Relaxed structures: Ba2Zr6O13

One point defect at a time was put into Ba2Zr6O13: Zr vacancy (site 2 of 3); Ba-on-Zr antisite (site 2 of 3). The perfect cell has 42 atoms. Its lattice was held, and the atoms relaxed.

Ba2Zr6O13 (C2/m), relaxed in r2SCAN+rVV10:
{"group": "C2/m", "cell": {"a": 15.68, "b": 4.163, "c": 9.782, "beta": 96.89}, "sites": [["Ba", "4i", 0.049, 0.5, 0.7835], ["O", "2a", 0, 0, 0], ["O", "4i", 0.0651, 0, 0.3023], ["O", "4i", 0.1193, 0.5, 0.1228], ["O", "4i", 0.128, 0, 0.6316], ["O", "4i", 0.1692, 0, 0.92], ["O", "4i", 0.1998, 0.5, 0.4332], ["O", "4i", 0.2396, 0, 0.2579], ["Zr", "4i", 0.1205, 0, 0.1042], ["Zr", "4i", 0.1642, 0, 0.4473], ["Zr", "4i", 0.2468, 0, 0.7767]]}

A neutral Zr vacancy (site 2 of 3) in Ba2Zr6O13 (C2/m), 42-atom cell, relaxed in r2SCAN:
41
Lattice="-7.8897 -2.0877 -0.0558 0 8.3507 0 1.2669 -4.1753 -9.7222" pbc="T T T"
Zr -4.829 2.098 -8.866
O -1.244 -4.308 -8.751
Zr -4.954 -2.094 -8.787
O -1.28 0.142 -8.763
O -4.544 -4.165 -8.571
O -4.589 0.028 -8.61
O -3.018 -2.078 -7.719
Ba 0.287 -2.02 -7.501
Zr -2.791 -0.045 -7.45
Zr -2.758 -4.105 -7.44
O -6.222 -1.998 -7.353
O -3.128 2.097 -7.41
Ba 0.203 2.094 -7.214
O -5.915 2.112 -6.968
O -1.206 -0.094 -6.031
O -1.168 4.3 -6.021
O -3.838 0.167 -5.614
O -3.812 4.028 -5.614
Zr -4.511 2.103 -5.537
Zr -2.15 -0.044 -4.289
Zr -2.125 4.223 -4.288
O -2.646 2.092 -4.134
O -2.479 -2.085 -4.016
O -5.433 2.091 -3.767
O -5.653 -2.156 -3.338
O -0.733 4.07 -2.865
O -0.79 0.098 -2.83
Ba -7.021 4.138 -2.519
Zr -4.005 -2.112 -2.45
O -3.515 -0.009 -2.382
O -3.463 4.169 -2.397
Ba -6.946 -0.008 -2.311
Zr -3.935 2.092 -2.279
O -2.23 2.053 -1.051
O -1.783 6.238 -1.147
O -5.398 2.267 -1.036
Zr -1.764 -0.061 -0.903
Zr -1.75 4.161 -0.89
O -4.851 6.325 -0.661
O -7.784 -1.919 -0.231
O 0.018 3.691 -0.2

A neutral Zr vacancy (site 2 of 3) in Ba2Zr6O13 (C2/m), 42-atom cell, relaxed in PBEsol:
41
Lattice="-7.8185 -2.0732 -0.0584 0 8.293 0 1.2521 -4.1465 -9.681" pbc="T T T"
Zr -4.907 -2.08 -8.765
Zr -4.786 2.087 -8.831
O -1.205 -4.291 -8.699
O -1.25 0.164 -8.717
O -4.541 0.035 -8.582
O -4.508 -4.131 -8.517
O -2.981 -2.061 -7.706
Ba 0.288 -1.989 -7.502
Zr -2.725 -4.074 -7.4
Zr -2.762 -0.039 -7.416
O -3.092 2.087 -7.366
O -6.183 -1.96 -7.343
Ba 0.186 2.089 -7.187
O -5.876 2.104 -6.954
O -1.184 -0.097 -6.005
O -1.143 4.275 -5.988
O -3.816 0.157 -5.592
O -3.784 4.014 -5.585
Zr -4.478 2.092 -5.522
Zr -2.138 -0.042 -4.273
Zr -2.105 4.185 -4.266
O -2.634 2.078 -4.116
O -2.448 -2.074 -3.991
O -5.41 2.077 -3.764
O -5.622 -2.161 -3.292
O -0.781 0.113 -2.818
O -0.717 4.015 -2.841
Ba -6.99 4.103 -2.544
Zr -3.963 -2.106 -2.425
O -3.495 -0.008 -2.382
O -3.432 4.134 -2.382
Ba -6.882 -0.027 -2.294
Zr -3.924 2.077 -2.281
O -1.739 6.184 -1.154
O -5.403 2.295 -1.059
O -2.246 2.029 -1.03
Zr -1.754 -0.065 -0.904
Zr -1.728 4.11 -0.887
O -4.748 6.336 -0.626
O -7.698 -1.89 -0.263
O 0.013 3.571 -0.182

A neutral Ba-on-Zr antisite (site 2 of 3) in Ba2Zr6O13 (C2/m), 42-atom cell, relaxed in r2SCAN:
42
Lattice="-7.8897 -2.0877 -0.0558 0 8.3507 0 1.2669 -4.1753 -9.7222" pbc="T T T"
O -1.382 -4.125 -8.877
Zr -4.962 -2.064 -8.866
O -1.333 -0.012 -8.859
Zr -4.887 2.084 -8.788
O -4.581 0.009 -8.634
O -4.729 -4.147 -8.506
Ba 0.088 2.16 -7.751
Ba 0.177 -2.123 -7.717
Zr -2.822 -4.144 -7.521
O -3.193 -2.081 -7.505
O -6.379 -1.996 -7.452
Zr -2.766 -0.03 -7.489
O -3.1 2.083 -7.352
O -5.928 2.052 -6.898
O -1.214 -0.136 -6.098
O -1.25 4.279 -6.143
O -3.878 0.121 -5.61
O -3.906 4.036 -5.606
Zr -4.548 2.075 -5.426
Ba -5.151 -2.086 -5.345
Zr -2.105 -0.07 -4.315
Zr -2.114 4.222 -4.34
O -2.595 2.078 -4.183
O -2.604 -2.099 -4.098
O -5.403 2.071 -3.674
O -5.621 -2.159 -2.963
O -0.71 4.13 -2.974
O -0.717 0.019 -2.909
O -3.484 -0.052 -2.527
O -3.449 4.205 -2.477
Ba -6.871 0.056 -2.17
Zr -3.666 2.063 -2.184
Ba -6.937 4.057 -2.233
Zr -3.812 6.263 -2.132
O -1.71 2.095 -1.051
O -1.8 6.247 -1.063
Zr -1.794 0.017 -1.044
Zr -1.778 4.149 -1.027
O -5.086 2.029 -0.865
O -7.731 2.101 -0.447
O -4.716 6.47 -0.401
O -7.785 -2.096 -0.151

A neutral Ba-on-Zr antisite (site 2 of 3) in Ba2Zr6O13 (C2/m), 42-atom cell, relaxed in PBEsol:
42
Lattice="-7.8185 -2.0732 -0.0584 0 8.293 0 1.2521 -4.1465 -9.681" pbc="T T T"
O -1.312 -4.078 -8.841
Zr -4.921 -2.068 -8.802
O -1.32 -0.025 -8.829
Zr -4.807 2.079 -8.752
O -4.635 0.001 -8.634
O -4.758 -4.124 -8.473
Ba 0.169 -2.095 -7.637
Ba 0.08 2.13 -7.633
Zr -2.813 -4.129 -7.53
Zr -2.788 -0.033 -7.491
O -3.173 -2.076 -7.447
O -6.331 -1.979 -7.378
O -3.066 2.062 -7.266
O -5.892 2.029 -6.885
O -1.207 -0.128 -6.092
O -1.222 4.24 -6.128
O -3.873 0.103 -5.587
O -3.883 4.02 -5.599
Zr -4.503 2.062 -5.439
Ba -5.101 -2.087 -5.289
Zr -2.083 -0.064 -4.322
Zr -2.088 4.197 -4.348
O -2.571 2.066 -4.195
O -2.595 -2.08 -4.069
O -5.346 2.068 -3.658
O -0.701 4.126 -2.965
O -5.573 -2.111 -2.896
O -0.692 0.012 -2.924
O -3.429 -0.015 -2.484
O -3.449 4.154 -2.469
Ba -6.871 0.055 -2.153
Zr -3.704 2.062 -2.244
Ba -6.886 4.055 -2.151
Zr -3.756 6.224 -2.109
O -1.781 2.073 -1.17
O -1.675 6.213 -1.094
Zr -1.727 -0.005 -1.031
Zr -1.768 4.141 -1.02
O -5.047 2.022 -0.864
O -7.68 2.005 -0.434
O -7.651 -2.04 -0.255
O -4.536 6.407 -0.317

A neutral Ba-on-Zr antisite (site 2 of 3) in Ba2Zr6O13 (C2/m), 42-atom cell, relaxed in r2SCAN+rVV10:
42
Lattice="-7.8399 -2.0816 -0.0627 0 8.3266 0 1.2503 -4.1633 -9.7016" pbc="T T T"
O -1.37 -4.098 -8.86
Zr -4.941 -2.056 -8.845
O -1.333 -0.013 -8.846
Zr -4.86 2.08 -8.782
O -4.546 0.014 -8.65
O -4.735 -4.132 -8.468
Ba 0.175 -2.116 -7.704
Ba 0.07 2.162 -7.725
Zr -2.816 -4.133 -7.513
O -3.182 -2.076 -7.482
Zr -2.756 -0.033 -7.472
O -6.353 -1.968 -7.434
O -3.084 2.075 -7.332
O -5.909 2.035 -6.898
O -1.196 -0.138 -6.093
O -1.238 4.264 -6.139
O -3.869 0.112 -5.601
O -3.896 4.025 -5.598
Zr -4.535 2.066 -5.421
Ba -5.148 -2.085 -5.324
Zr -2.089 -0.072 -4.312
Zr -2.101 4.207 -4.339
O -2.58 2.069 -4.188
O -2.592 -2.096 -4.094
O -5.385 2.065 -3.666
O -0.702 4.114 -2.971
O -5.599 -2.161 -2.939
O -0.702 0.015 -2.911
O -3.468 -0.051 -2.54
O -3.444 4.19 -2.477
Ba -6.82 0.054 -2.159
Zr -3.646 2.054 -2.19
Ba -6.895 4.037 -2.23
Zr -3.786 6.246 -2.129
O -1.696 2.086 -1.062
O -1.776 6.227 -1.066
Zr -1.783 0.013 -1.049
Zr -1.771 4.134 -1.03
O -5.045 1.99 -0.856
O -7.683 2.087 -0.451
O -4.659 6.525 -0.388
O -7.727 -2.087 -0.178
